Relaxed structures: P-3c1 Mg4Nb2O9(0001) on F-43m InAs(111)A

3 cells of Mg4Nb2O9(0001) on 4 of InAs(111)A, with [10-10] along [10-1]; the film is strained by −3.2% and −3.2% in the plane and +2.3% along its normal. The learned potential PET-MAD placed the film on the substrate, for up to three pairs of terminations. DFT then relaxed up to 6 Å on each side of the interface, with the rest of the substrate held and the rest of the film rigid, and the same atoms of each slab alone.

The interface (28 As, 28 In, 36 Mg, 18 Nb and 81 O atoms), relaxed in r2SCAN+rVV10:
191
Lattice="8.6093 0 0 -4.3047 7.4559 0 0 0 60.48" pbc="T T F"
In 0.003 7.455 7.751
As 0 2.475 8.781
As 4.303 2.349 9.26
As -2.032 6.274 9.261
As 2.045 6.272 9.258
In 0.004 0.141 9.957
In -2.024 3.646 9.954
In 2.021 3.648 9.958
In 0.009 7.454 10.6
As -2.154 3.729 12.656
As 2.155 3.73 12.658
As 4.305 7.451 12.656
As 4.305 0.002 13.089
In 2.152 1.243 13.615
In 6.457 1.243 13.615
In 0 4.971 13.615
In 4.305 4.971 13.615
As 2.152 1.243 16.251
As 6.457 1.243 16.251
As 0 4.971 16.251
As 4.305 4.971 16.251
In 0 2.485 17.13
In 4.305 2.485 17.13
In -2.152 6.213 17.13
In 2.152 6.213 17.13
As 0 2.485 19.766
As 4.305 2.485 19.766
As -2.152 6.213 19.766
As 2.152 6.213 19.766
In 0 0 20.645
In 4.305 0 20.645
In -2.152 3.728 20.645
In 2.152 3.728 20.645
As 0 0 23.281
As 4.305 0 23.281
As -2.152 3.728 23.281
As 2.152 3.728 23.281
In 2.152 1.243 24.16
In 6.457 1.243 24.16
In 0 4.971 24.16
In 4.305 4.971 24.16
As 2.135 1.212 26.784
As 6.489 1.25 26.787
As -0.015 4.977 26.808
As 4.267 4.993 26.785
In 4.301 2.482 27.541
In 0.026 2.496 27.718
In -2.18 6.189 27.719
In 2.123 6.235 27.719
As 4.295 2.474 30.226
As 0.109 2.215 30.334
As -2.477 6.264 30.334
As 2.324 6.438 30.336
In -1.9 3.759 30.878
In 1.992 3.937 30.89
In -0.123 7.199 30.887
Mg 4.295 7.451 32.185
Mg 4.3 2.477 32.713
O -1.563 4.095 33.23
O 1.524 4.051 33.231
O 0.017 6.743 33.232
O 2.817 1.52 33.339
O 5.869 1.672 33.34
O 4.209 4.239 33.339
O -0.102 1.62 33.372
O 2.938 6.552 33.374
O -2.858 6.72 33.376
Mg -0.007 4.962 34.047
Nb 5.864 0.009 34.118
Nb 1.379 2.354 34.117
Nb 5.651 5.068 34.117
Mg 2.904 0.016 34.684
Mg 7.126 2.5 34.683
Mg 2.864 4.915 34.684
O 0.123 3.333 35.54
O -1.483 5.665 35.541
O 1.34 5.89 35.541
O 4.472 0.709 35.688
O 7.004 0.725 35.701
O 1.428 1.01 35.7
O 2.68 3.21 35.687
O 5.742 3.512 35.687
O 4.462 5.696 35.701
Mg 4.299 2.477 36.509
Mg 4.298 7.448 36.571
Mg -0.007 4.962 36.692
Nb 5.723 0.022 37.16
Nb 1.46 2.471 37.16
Nb 5.712 4.938 37.159
O 0.031 1.537 38.023
O 2.94 1.736 38.024
O 5.619 1.672 38.024
O 4.335 4.022 38.023
O -1.364 4.221 38.024
O 1.314 4.157 38.024
O 0.031 6.508 38.023
O -2.991 6.642 38.024
O 2.94 6.707 38.024
Mg 7.169 2.477 39.027
Mg 2.864 4.963 39.027
Mg -1.44 7.448 39.027
Mg 4.299 2.478 39.431
Mg -0.006 4.963 39.431
Mg 4.299 7.448 39.431
O 4.221 0.733 40.435
O 1.543 0.798 40.434
O 7.132 0.931 40.435
O -0.084 3.218 40.435
O 5.848 3.283 40.434
O 2.827 3.416 40.435
O 4.221 5.704 40.435
O 1.543 5.768 40.434
O -1.477 5.902 40.435
Nb 1.429 2.478 41.277
Nb 5.733 4.963 41.277
Nb 1.429 7.448 41.277
Mg 7.169 2.477 41.925
Mg 2.865 4.963 41.925
Mg -1.44 7.448 41.925
O 5.737 1.451 42.793
O 0.164 1.75 42.795
O 2.691 1.745 42.796
O 1.432 3.936 42.793
O -1.614 4.23 42.796
O 4.468 4.235 42.795
O -2.873 6.422 42.793
O 0.164 6.72 42.795
O 2.691 6.715 42.796
Mg 4.3 2.477 43.66
Mg -0.005 4.963 43.66
Mg 4.3 7.448 43.66
Nb 1.431 2.476 44.312
Nb 5.736 4.962 44.312
Nb 1.431 7.447 44.312
O 7.247 0.734 45.154
O 1.314 0.797 45.154
O 4.336 0.932 45.152
O 2.942 3.219 45.154
O 5.619 3.282 45.154
O 0.031 3.417 45.152
O -1.363 5.704 45.154
O 1.315 5.768 45.154
O 4.336 5.902 45.152
Mg 7.169 2.477 46.158
Mg 2.865 4.962 46.158
Mg -1.44 7.448 46.158
Mg 4.3 2.478 46.56
Mg -0.005 4.963 46.56
Mg 4.3 7.449 46.56
O 2.827 1.538 47.562
O -0.085 1.734 47.568
O 5.847 1.673 47.565
O -1.477 4.023 47.562
O 1.543 4.158 47.565
O 4.22 4.22 47.568
O 2.827 6.509 47.562
O -2.762 6.644 47.565
O -0.085 6.705 47.568
Nb 1.431 2.477 48.411
Nb 5.735 4.962 48.411
Nb 1.431 7.448 48.411
Mg 7.169 2.477 49.031
Mg 2.865 4.962 49.031
Mg -1.44 7.447 49.031
O 4.458 0.73 49.928
O 7.011 0.725 49.924
O 1.427 1 49.926
O 0.153 3.216 49.928
O 2.706 3.211 49.924
O 5.731 3.485 49.926
O -1.598 5.696 49.924
O 4.458 5.701 49.928
O 1.427 5.971 49.926
Mg 4.298 2.476 50.887
Mg -0.007 4.962 50.887
Mg 4.298 7.447 50.887
Nb 1.428 2.477 51.426
Nb 5.733 4.962 51.426
Nb 1.428 7.448 51.426
O 0.081 1.532 52.303
O 5.591 1.628 52.306
O 2.918 1.78 52.302
O 4.386 4.018 52.303
O 1.287 4.113 52.306
O -1.386 4.265 52.302
O 0.081 6.503 52.303
O -3.018 6.599 52.306
O 2.918 6.75 52.302
Mg 7.17 2.476 52.777
Mg 2.865 4.961 52.777
Mg -1.44 7.447 52.777

The strained slab of P-3c1 Mg4Nb2O9(0001) alone (36 Mg, 18 Nb and 81 O atoms), relaxed in r2SCAN+rVV10:
135
Lattice="8.6093 0 0 -4.3047 7.4559 0 0 0 33.6" pbc="T T F"
Mg 4.302 2.47 6.742
Mg 4.303 7.44 6.807
O 2.807 1.52 7.284
O 5.873 1.65 7.285
O 4.228 4.241 7.283
O -0.063 1.745 7.379
O -1.5 4.04 7.432
O 1.54 4.115 7.432
O 2.809 6.508 7.379
O -2.752 6.614 7.38
O -0.046 6.711 7.432
Nb 5.742 0.024 8.165
Nb 1.464 2.446 8.165
Nb 5.701 4.939 8.165
Mg -0.002 4.955 8.208
Mg 7.165 2.46 8.748
Mg 2.88 4.954 8.748
Mg -1.442 7.452 8.749
O 4.464 0.73 9.728
O 7.005 0.704 9.729
O 1.423 1.013 9.729
O 2.715 3.201 9.728
O 0.137 3.308 9.668
O 5.729 3.48 9.728
O -1.498 5.659 9.668
O 4.481 5.694 9.729
O 1.356 5.9 9.668
Mg 4.303 2.471 10.607
Mg 4.303 7.441 10.62
Mg -0.001 4.955 10.786
Nb 5.737 0.001 11.211
Nb 1.448 2.464 11.211
Nb 5.725 4.947 11.21
O 0.036 1.53 12.082
O 2.945 1.73 12.084
O 5.623 1.665 12.084
O 4.34 4.016 12.082
O -1.359 4.215 12.084
O 1.319 4.151 12.084
O 0.036 6.501 12.082
O -2.986 6.636 12.084
O 2.945 6.7 12.084
Mg 7.174 2.471 13.087
Mg 2.869 4.956 13.087
Mg -1.436 7.441 13.087
Mg 4.304 2.471 13.491
Mg -0.001 4.957 13.491
Mg 4.304 7.442 13.491
O 4.225 0.727 14.495
O 1.548 0.791 14.494
O 7.137 0.925 14.495
O -0.079 3.212 14.495
O 5.853 3.277 14.494
O 2.832 3.41 14.495
O 4.226 5.697 14.495
O 1.548 5.762 14.494
O -1.472 5.895 14.495
Nb 1.434 2.471 15.337
Nb 5.738 4.957 15.337
Nb 1.433 7.442 15.337
Mg 7.174 2.471 15.985
Mg 2.869 4.956 15.985
Mg -1.435 7.441 15.985
O 5.741 1.444 16.853
O 0.168 1.743 16.855
O 2.696 1.738 16.856
O 1.437 3.93 16.853
O -1.609 4.223 16.856
O 4.473 4.229 16.855
O -2.868 6.415 16.853
O 0.168 6.714 16.855
O 2.696 6.709 16.856
Mg 4.305 2.471 17.72
Mg 0 4.956 17.72
Mg 4.305 7.441 17.72
Nb 1.436 2.47 18.372
Nb 5.74 4.955 18.372
Nb 1.436 7.441 18.372
O 7.251 0.727 19.214
O 1.319 0.791 19.214
O 4.341 0.925 19.211
O 2.947 3.212 19.214
O 5.624 3.276 19.214
O 0.036 3.41 19.211
O -1.358 5.698 19.214
O 1.319 5.761 19.214
O 4.341 5.896 19.211
Mg 7.174 2.47 20.218
Mg 2.87 4.956 20.218
Mg -1.435 7.441 20.218
Mg 4.305 2.471 20.619
Mg 0 4.957 20.619
Mg 4.304 7.442 20.619
O 2.832 1.532 21.622
O -0.08 1.728 21.628
O 5.852 1.667 21.625
O -1.472 4.017 21.622
O 1.548 4.152 21.625
O 4.225 4.213 21.628
O 2.832 6.502 21.622
O -2.757 6.637 21.625
O -0.08 6.698 21.628
Nb 1.436 2.47 22.471
Nb 5.74 4.956 22.471
Nb 1.436 7.441 22.471
Mg 7.174 2.47 23.091
Mg 2.869 4.955 23.091
Mg -1.435 7.441 23.091
O 4.462 0.724 23.988
O 7.016 0.719 23.984
O 1.431 0.994 23.986
O 0.158 3.209 23.988
O 2.711 3.204 23.984
O 5.736 3.479 23.986
O -1.593 5.689 23.984
O 4.462 5.694 23.988
O 1.431 5.964 23.986
Mg 4.303 2.47 24.946
Mg -0.002 4.955 24.946
Mg 4.303 7.441 24.946
Nb 1.433 2.47 25.486
Nb 5.738 4.956 25.486
Nb 1.433 7.441 25.486
O 0.086 1.526 26.363
O 5.596 1.621 26.365
O 2.923 1.773 26.361
O 4.391 4.011 26.363
O 1.292 4.107 26.365
O -1.382 4.258 26.361
O 0.086 6.496 26.363
O -3.013 6.592 26.365
O 2.923 6.744 26.361
Mg 7.174 2.47 26.837
Mg 2.87 4.955 26.837
Mg -1.435 7.44 26.837

The interface (28 As, 28 In, 36 Mg, 18 Nb and 81 O atoms), relaxed in r2SCAN+rVV10:
191
Lattice="8.6093 0 0 -4.3047 7.4559 0 0 0 60.48" pbc="T T F"
As 4.307 2.415 7.523
As -2.089 6.244 7.522
As 2.097 6.245 7.522
In 2.574 3.971 8.699
In 6.053 3.959 8.691
In 4.309 6.977 8.69
In 0.003 7.455 8.688
As 0 0.017 11.282
As -2.137 3.715 11.287
As 2.136 3.714 11.289
As 0 7.451 11.317
In 2.167 1.229 12.171
In 6.443 1.23 12.171
In -0.002 4.984 12.172
In 4.304 4.97 12.181
As 2.152 1.243 14.807
As 6.457 1.243 14.807
As 0 4.971 14.807
As 4.305 4.971 14.807
In 0 2.485 15.685
In 4.305 2.485 15.685
In -2.152 6.213 15.685
In 2.152 6.213 15.685
As 0 2.485 18.321
As 4.305 2.485 18.321
As -2.152 6.213 18.321
As 2.152 6.213 18.321
In 0 0 19.2
In 4.305 0 19.2
In -2.152 3.728 19.2
In 2.152 3.728 19.2
As 0 0 21.836
As 4.305 0 21.836
As -2.152 3.728 21.836
As 2.152 3.728 21.836
In 2.152 1.243 22.715
In 6.457 1.243 22.715
In 0 4.971 22.715
In 4.305 4.971 22.715
As 2.152 1.243 25.351
As 6.457 1.243 25.351
As 0 4.971 25.351
As 4.305 4.971 25.351
In 4.305 2.49 26.103
In 2.154 6.206 26.184
In -0.002 2.505 26.344
In -2.144 6.213 26.269
As 4.114 2.154 28.639
As 2.015 6.265 28.789
As -2.121 6.157 28.951
As -0.088 2.635 29.142
In 8.566 0.013 29.208
In 5.998 3.65 29.677
In 2.351 3.838 29.707
In -0.037 7.408 30.243
As 4.051 2.98 31.647
Mg 1.253 2.261 32.826
Mg 5.664 4.862 32.788
Mg 1.214 7.274 32.782
O -0.262 1.354 33.444
O 4.081 3.85 33.352
O -1.492 3.925 33.508
O 1.251 4.024 33.486
O 2.789 6.422 33.472
O -3.074 6.583 33.479
O 2.8 1.494 33.589
O 5.498 1.54 33.593
O -0.214 6.33 33.597
Nb 7.015 2.273 34.365
Nb 2.63 4.84 34.396
Nb -1.593 7.266 34.396
Mg -0.201 4.756 34.888
Mg 4.152 7.262 34.857
Mg 4.146 2.283 34.962
O 1.417 5.503 35.845
O 3.996 5.488 35.818
O 1.411 0.506 35.889
O 3.979 0.555 35.913
O 7.042 0.795 35.874
O -0.314 3.023 35.865
O 5.733 3.018 35.888
O 2.72 3.308 35.876
O -1.584 5.777 35.882
Mg 1.278 2.265 36.74
Mg 5.592 4.772 36.748
Mg 1.281 7.258 36.753
Nb 7.023 2.274 37.378
Nb 2.727 4.744 37.395
Nb -1.585 7.246 37.389
O 5.626 1.333 38.231
O -0.074 1.532 38.233
O 2.605 1.467 38.233
O 1.322 3.818 38.231
O -1.7 3.953 38.233
O 4.231 4.017 38.233
O -2.983 6.303 38.231
O 2.605 6.438 38.233
O -0.074 6.502 38.233
Mg 4.155 2.273 39.236
Mg -0.15 4.758 39.236
Mg 4.155 7.244 39.236
Mg 1.285 2.273 39.639
Mg 5.59 4.759 39.639
Mg 1.285 7.244 39.639
O 1.207 0.529 40.644
O 7.139 0.593 40.643
O 4.118 0.727 40.643
O 5.511 3.014 40.644
O 2.834 3.079 40.643
O -0.186 3.212 40.643
O 1.207 5.499 40.644
O -1.47 5.564 40.643
O 4.118 5.697 40.643
Nb 7.024 2.273 41.486
Nb 2.72 4.759 41.486
Nb -1.585 7.244 41.486
Mg 4.155 2.273 42.133
Mg -0.149 4.758 42.133
Mg 4.155 7.244 42.133
O 2.723 1.246 43.001
O -0.323 1.54 43.005
O 5.759 1.545 43.004
O -1.582 3.732 43.001
O 1.454 4.031 43.004
O 3.982 4.026 43.005
O 2.723 6.217 43.001
O -2.85 6.516 43.004
O -0.323 6.511 43.005
Mg 1.286 2.273 43.869
Mg 5.591 4.758 43.869
Mg 1.286 7.244 43.869
Nb 7.026 2.272 44.52
Nb 2.722 4.757 44.52
Nb -1.583 7.243 44.52
O 4.233 0.529 45.363
O 6.91 0.593 45.363
O 1.322 0.727 45.36
O -0.072 3.014 45.363
O 2.605 3.078 45.363
O 5.627 3.213 45.36
O 4.233 5.5 45.363
O -1.699 5.563 45.363
O 1.322 5.698 45.36
Mg 4.156 2.272 46.366
Mg -0.149 4.758 46.366
Mg 4.156 7.243 46.366
Mg 1.286 2.273 46.768
Mg 5.59 4.759 46.768
Mg 1.286 7.244 46.768
O -0.187 1.334 47.77
O 2.834 1.469 47.773
O 5.511 1.53 47.776
O 4.118 3.819 47.77
O -1.471 3.954 47.773
O 1.206 4.015 47.776
O -0.187 6.304 47.77
O 2.834 6.439 47.773
O -3.099 6.5 47.776
Nb 7.026 2.272 48.619
Nb 2.721 4.758 48.619
Nb -1.583 7.243 48.619
Mg 4.155 2.272 49.239
Mg -0.149 4.757 49.239
Mg 4.155 7.243 49.239
O 1.444 0.526 50.136
O 3.997 0.521 50.132
O 7.022 0.796 50.134
O -0.307 3.006 50.132
O 5.748 3.011 50.136
O 2.718 3.281 50.134
O 1.444 5.497 50.136
O 3.997 5.492 50.132
O -1.587 5.766 50.134
Mg 1.284 2.272 51.095
Mg 5.589 4.757 51.095
Mg 1.284 7.243 51.095
Nb 7.024 2.273 51.634
Nb 2.719 4.758 51.634
Nb -1.586 7.243 51.634
O 5.677 1.328 52.511
O 2.578 1.424 52.514
O -0.096 1.575 52.51
O 1.372 3.813 52.511
O -1.727 3.909 52.514
O 4.209 4.061 52.51
O -2.933 6.298 52.511
O 2.578 6.394 52.514
O -0.096 6.546 52.51
Mg 4.156 2.272 52.985
Mg -0.149 4.757 52.985
Mg 4.156 7.242 52.985
